Relaxed structures: BaCuSe2

The outermost plane of Se on both faces of a (001) film of BaCuSe2 was replaced by S or Te. The film has 8 atoms in its cell. They relaxed, at the in-plane lattice that an earlier step gave it.

A (001) film of BaCuSe2, about 9 Å thick (on the ordered crystal's own axes), relaxed in PBEsol (our DFT code):
8
Lattice="4.5586 0 0 0 4.5586 0 0 0 19.7504" pbc="T T F"
Se 2.279 0 6.464
Ba 0 2.279 7.163
Cu 2.279 0 8.819
Se 0 0 9.875
Se 2.279 2.279 9.875
Cu 0 2.279 10.932
Ba 2.279 0 12.587
Se 0 2.279 13.286

A (001) film of BaCuSe2, about 9 Å thick (on the ordered crystal's own axes), relaxed in r2SCAN (VASP):
8
Lattice="4.5586 0 0 0 4.5586 0 0 0 19.7504" pbc="T T F"
Se 2.279 0 6.413
Ba 0 2.279 7.061
Cu 2.279 0 8.804
Se 0 0 9.875
Se 2.279 2.279 9.875
Cu 0 2.279 10.947
Ba 2.279 0 12.69
Se 0 2.279 13.338

A (001) film of BaCuSe2, about 9 Å thick (on the ordered crystal's own axes), relaxed in TM (VASP):
8
Lattice="4.5586 0 0 0 4.5586 0 0 0 19.7504" pbc="T T F"
Se 2.279 0 6.438
Ba 0 2.279 7.179
Cu 2.279 0 8.801
Se 0 0 9.875
Se 2.279 2.279 9.875
Cu 0 2.279 10.949
Ba 2.279 0 12.571
Se 0 2.279 13.312

A (001) film of BaCuSe2, about 9 Å thick (on the ordered crystal's own axes), relaxed in rev-vdW-DF2 (CP2K):
8
Lattice="4.5586 0 0 0 4.5586 0 0 0 19.7504" pbc="T T F"
Se 2.279 0 6.342
Ba 0 2.279 7.076
Cu 2.279 0 8.738
Se 0 0 9.875
Se 2.279 2.279 9.875
Cu 0 2.279 11.012
Ba 2.279 0 12.674
Se 0 2.279 13.408

A (001) film of BaCuSe2, about 9 Å thick (on the ordered crystal's own axes), with S for the outermost Se, relaxed in PBEsol (our DFT code):
8
Lattice="4.5586 0 0 0 4.5586 0 0 0 19.8225" pbc="T T F"
S 2.279 0 6.625
Ba 0 2.279 7.18
Cu 2.279 0 8.847
Se 0 0 9.911
Se 2.279 2.279 9.911
Cu 0 2.279 10.976
Ba 2.279 0 12.642
S 0 2.279 13.197

A (001) film of BaCuSe2, about 9 Å thick (on the ordered crystal's own axes), with S for the outermost Se, relaxed in r2SCAN (VASP):
8
Lattice="4.5586 0 0 0 4.5586 0 0 0 19.8225" pbc="T T F"
S 2.279 0 6.574
Ba 0 2.279 7.079
Cu 2.279 0 8.827
Se 0 0 9.911
Se 2.279 2.279 9.911
Cu 0 2.279 10.995
Ba 2.279 0 12.744
S 0 2.279 13.249

A (001) film of BaCuSe2, about 9 Å thick (on the ordered crystal's own axes), with S for the outermost Se, relaxed in TM (VASP):
8
Lattice="4.5586 0 0 0 4.5586 0 0 0 19.8225" pbc="T T F"
S 2.279 0 6.598
Ba 0 2.279 7.187
Cu 2.279 0 8.833
Se 0 0 9.911
Se 2.279 2.279 9.911
Cu 0 2.279 10.99
Ba 2.279 0 12.636
S 0 2.279 13.224

A (001) film of BaCuSe2, about 9 Å thick (on the ordered crystal's own axes), with S for the outermost Se, relaxed in rev-vdW-DF2 (CP2K):
8
Lattice="4.5586 0 0 0 4.5586 0 0 0 19.8225" pbc="T T F"
S 2.279 0 6.513
Ba 0 2.279 7.073
Cu 2.279 0 8.77
Se 0 0 9.911
Se 2.279 2.279 9.911
Cu 0 2.279 11.053
Ba 2.279 0 12.749
S 0 2.279 13.309

A (001) film of BaCuSe2, about 9 Å thick (on the ordered crystal's own axes), with Te for the outermost Se, relaxed in PBEsol (our DFT code):
8
Lattice="4.5586 0 0 0 4.5586 0 0 0 19.8225" pbc="T T F"
Te 2.279 0 6.275
Ba 0 2.279 7.315
Cu 2.279 0 8.826
Se 0 0 9.911
Se 2.279 2.279 9.911
Cu 0 2.279 10.996
Ba 2.279 0 12.507
Te 0 2.279 13.547

A (001) film of BaCuSe2, about 9 Å thick (on the ordered crystal's own axes), with Te for the outermost Se, relaxed in r2SCAN (VASP):
8
Lattice="4.5586 0 0 0 4.5586 0 0 0 19.8225" pbc="T T F"
Te 2.279 0 6.211
Ba 0 2.279 7.245
Cu 2.279 0 8.797
Se 0 0 9.911
Se 2.279 2.279 9.911
Cu 0 2.279 11.025
Ba 2.279 0 12.577
Te 0 2.279 13.612

A (001) film of BaCuSe2, about 9 Å thick (on the ordered crystal's own axes), with Te for the outermost Se, relaxed in TM (VASP):
8
Lattice="4.5586 0 0 0 4.5586 0 0 0 19.8225" pbc="T T F"
Te 2.279 0 6.256
Ba 0 2.279 7.335
Cu 2.279 0 8.817
Se 0 0 9.911
Se 2.279 2.279 9.911
Cu 0 2.279 11.005
Ba 2.279 0 12.488
Te 0 2.279 13.566

A (001) film of BaCuSe2, about 9 Å thick (on the ordered crystal's own axes), with Te for the outermost Se, relaxed in rev-vdW-DF2 (CP2K):
8
Lattice="4.5586 0 0 0 4.5586 0 0 0 19.8225" pbc="T T F"
Te 2.279 0 6.149
Ba 0 2.279 7.258
Cu 2.279 0 8.763
Se 0 0 9.911
Se 2.279 2.279 9.911
Cu 0 2.279 11.06
Ba 2.279 0 12.565
Te 0 2.279 13.674
